Relaxed structures from a DFT study of the aqueous cleavage of the Hf-O bond of Hf(OH)3-OHf(OH)3 (a cluster model of HfO2) by F⁻; no further explicit waters

They can include metastable forms and fragments. Learned potentials proposed many of the starting structures.

The reactants' complex (1 F, 6 H, 2 Hf and 7 O atoms, charge -1, singlet), relaxed in B3LYP-D4 in a continuum of water:
16
pbc="F F F"
O 1.019 -2.012 -0.884
Hf 1.17 -1.254 0.908
O 0.333 -2.46 2.278
O 3.089 -0.985 1.437
O 0.239 0.491 0.944
Hf -0.98 1.62 -0.117
O -2.736 1.672 0.854
O -0.233 3.477 -0.322
O -1.187 0.918 -1.933
F -0.317 -1.265 -2.889
H 0.49 -1.73 -1.702
H -0.293 -3.168 2.071
H 3.836 -1.001 0.823
H -3.605 1.627 0.431
H 0.029 4.021 0.435
H -0.854 0.051 -2.334

The products' complex (1 F, 6 H, 2 Hf and 7 O atoms, charge -1, singlet), relaxed in B3LYP-D4 in a continuum of water:
16
pbc="F F F"
O 1.783 -1.12 -0.211
Hf -0.017 -1.762 0.242
O -1.211 -1.385 -1.345
O 0.002 -3.691 0.773
O -0.733 -0.681 1.741
Hf 0.311 2.372 -0.284
O -0.959 1.436 -1.523
O 1.97 1.495 -0.346
O -0.333 2.084 1.637
F 0.532 4.278 -0.859
H 1.917 -0.115 -0.276
H -1.125 -1.854 -2.187
H 0.683 -4.33 0.518
H -1.057 0.46 -1.566
H -1.154 2.513 1.919
H -0.611 0.3 1.767

An intermediate (1 F, 6 H, 2 Hf and 7 O atoms, charge -1, singlet), relaxed in B3LYP-D4 in a continuum of water:
16
pbc="F F F"
O -3.437 1.247 -0.53
Hf -2.121 -0.024 0.298
O -1.569 -1.438 -0.996
O -2.968 -0.824 1.934
O -0.403 0.817 0.684
Hf 1.556 0.585 0.268
O 2.434 1.723 -1.186
O 1.118 -0.928 -1.091
O 2.692 -0.681 1.402
F 2.118 2.046 1.577
H -3.239 1.86 -1.252
H -0.59 -1.398 -1.151
H -2.504 -1.358 2.594
H 2.404 1.413 -2.102
H 1.77 -1.424 -1.604
H 2.736 -1.616 1.158

An intermediate (1 F, 6 H, 2 Hf and 7 O atoms, charge -1, singlet), relaxed in B3LYP-D4 in a continuum of water:
16
pbc="F F F"
O 3.366 -0.764 0.567
Hf 1.374 -1.033 0.774
O 0.98 -3.015 0.823
O 0.782 -0.235 2.349
O 0.264 -0.042 -0.723
Hf -1.557 1.205 -0.625
O -0.652 2.489 -1.906
O -2.583 -0.355 -1.413
O -1.232 1.308 1.339
F -3.209 2.34 -0.562
H 3.899 -0.228 1.171
H 0.468 -3.438 1.526
H 0.508 -0.27 -1.635
H 0.307 2.495 -2.028
H -2.196 -1.241 -1.449
H -0.518 0.785 1.795
